Relaxed structures from a DFT study of interstitial H in amorphous In-Ga-Zn oxide (In:Ga:Zn = 1:4:1)

They can include metastable forms and reference structures, such as a clean host or a free molecule. Learned potentials proposed many of the starting structures, and made any amorphous part.

A periodic cell (Ga48HIn12O102Zn12, charge -1), relaxed in HSE06:
175
Lattice="12.8856 0 0 0 12.8856 0 0 0 12.8856" pbc="T T T"
In 11.86 8.286 0.01
In 1.799 3.414 0.123
O 9.784 4.44 0.205
O 12.252 3.072 0.259
Ga 1.941 7.891 0.269
O 4.574 12.195 0.266
Ga 6.349 0.183 0.421
O 7.423 3.427 0.36
O 3.957 4.152 0.441
Ga 9.076 2.592 0.614
O 8.377 0.788 0.74
O 5.821 8.454 0.69
Ga 1.761 10.817 0.893
O 5.414 1.689 0.977
O 3.619 6.755 1.007
O 2.849 9.311 1.026
Ga 11.432 11.7 0.961
O 12.383 0.385 1.188
O 12.78 10.417 1.236
Ga 10.307 6.066 1.3
O 8.193 9.065 1.411
O 0.585 7.551 1.45
Ga 7.405 7.344 1.705
Zn 6.412 10.079 1.659
O 6.871 11.869 1.743
In 3.746 0.686 1.779
O 1.576 4.63 1.845
O 10.847 7.968 1.83
O 2.105 2.014 1.936
Ga 4.392 8.207 1.86
O 9.924 11.305 1.883
O 2.098 12.239 1.966
Ga 11.699 3.275 2.07
Zn 3.537 5.145 2.115
O 10.111 2.377 2.151
O 11.6 5.099 2.241
Ga 8.562 12.49 2.155
O 8.76 6.091 2.378
Ga 0.796 0.691 2.5
Zn 0.408 5.978 2.799
O 5.946 6.869 2.766
Zn 9.713 9.439 2.753
In 12.682 9.047 2.927
O 4.996 9.556 2.913
O 12.879 2.41 3.255
Ga 1.668 3.403 3.287
O 3.503 3.989 3.741
O 4.157 1.187 3.778
O 6.207 3.888 3.846
O 8.488 0.221 3.872
Zn 9.8 1.712 3.966
O 2.994 6.903 3.968
O 8.664 8.31 3.982
O 1.48 9.804 4.04
O 11.223 10.007 4.011
Ga 9.206 6.607 4.078
O 0.191 7.43 4.218
O 0.8 0.115 4.316
Ga 4.935 2.742 4.455
O 1.137 4.779 4.486
Ga 6.087 6.622 4.547
O 9.278 3.407 4.82
O 3.552 11.608 4.812
Ga 2.004 8.184 4.85
In 4.884 9.997 4.863
Ga 1.726 11.482 4.885
Ga 7.564 3.884 4.973
Ga 3.013 5.343 5.009
O 10.644 6.071 5.027
O 11.05 0.84 5.093
O 7.762 5.858 5.159
Ga 4.737 0.093 5.26
O 6.131 11.596 5.345
Ga 7.871 12.169 5.335
O 6.076 1.402 5.41
Ga 12.772 1.506 5.414
O 6.181 8.295 5.487
O 8.903 10.654 5.611
Ga 12.074 7.202 5.743
Zn 8.04 8.947 5.69
Ga 10.77 10.348 5.735
O 11.932 3.312 5.817
O 4.849 5.856 5.75
O 1.507 2.495 5.932
Ga 10.47 4.361 5.894
O 3.564 8.83 5.948
O 4.288 3.299 6.263
Ga 0.608 4.224 6.305
O 11.244 8.662 6.534
O 1.181 7.994 6.588
O 7.069 3.653 6.747
O 1.35 11.164 6.677
O 2.304 5.135 6.753
O 3.755 0.615 6.924
O 12.518 5.853 6.899
O 8.353 0.198 6.953
In 10.469 0.483 7.033
Ga 2.957 2.281 7.024
Zn 6.825 1.761 7.116
Ga 5.459 4.523 7.112
Ga 8.249 6.04 7.112
O 8.709 7.804 7.125
O 11.211 11.446 7.116
In 5.053 7.628 7.175
O 12.642 0.917 7.332
O 9.617 4.898 7.443
In 2.349 9.587 7.518
Ga 1.754 6.604 7.69
O 6.525 6.095 7.756
O 4.088 10.862 7.943
Ga 10.269 8.226 8.044
Zn 0.115 11.903 8.023
O 0.131 3.842 8.273
O 3.34 7.37 8.313
O 10.439 2.075 8.405
Ga 3.408 12.494 8.408
Ga 12.246 2.247 8.579
O 6.478 0.757 8.72
Ga 12.04 5.415 8.747
Ga 7.899 12.429 8.697
O 5.943 8.658 8.754
O 2.83 2.395 8.942
O 5.168 4.391 8.931
O 7.079 10.842 8.883
O 10.992 6.934 9.1
O 9.572 9.565 9.074
Ga 5.335 10.356 9.151
O 1.767 12.668 9.167
O 0.823 6.28 9.251
Ga 7.78 9.058 9.453
O 2.141 9.454 9.544
H 7.853 2.351 9.646
O 12.497 10.921 9.789
O 9.313 12.451 9.844
In 9.376 3.138 9.883
Ga 4.002 3.448 9.937
In 6.482 5.901 9.941
O 8.1 7.28 9.858
Zn 3.435 8.118 10.148
O 4.272 12.708 10.135
Ga 1.727 1.315 10.184
O 11.082 4.461 10.249
O 12.763 1.601 10.261
Ga 5.76 0.931 10.382
In 10.55 10.831 10.425
Zn 9.726 6.344 10.452
O 8.334 4.881 10.632
Ga 1.007 10.218 10.719
Ga 1.614 5.721 10.751
O 3.166 4.736 10.896
O 4.995 7.124 10.911
O 4.601 10.084 10.852
O 5.134 2.501 11.068
O 7.503 9.507 11.302
O 6.896 0.131 11.546
Zn 8.895 0.315 11.627
O 2.539 7.055 11.631
Ga 3.826 11.604 11.607
Zn 5.77 8.733 11.708
O 2.187 1.781 11.847
O 9.89 2.047 11.789
O 0.582 4.851 11.911
O 0.66 8.879 11.945
O 5.976 5.056 12.001
O 10.289 9.337 11.984
O 2.015 11.293 11.952
In 11.866 1.259 12.123
Ga 11.6 4.604 12.069
O 10.915 12.213 12.112
Ga 4.227 5.86 12.183
Ga 7.948 5.017 12.442
O 11.027 6.431 12.362
Ga 8.631 8.733 12.494
Ga 5.56 3.253 12.818
O 8.128 6.867 12.872
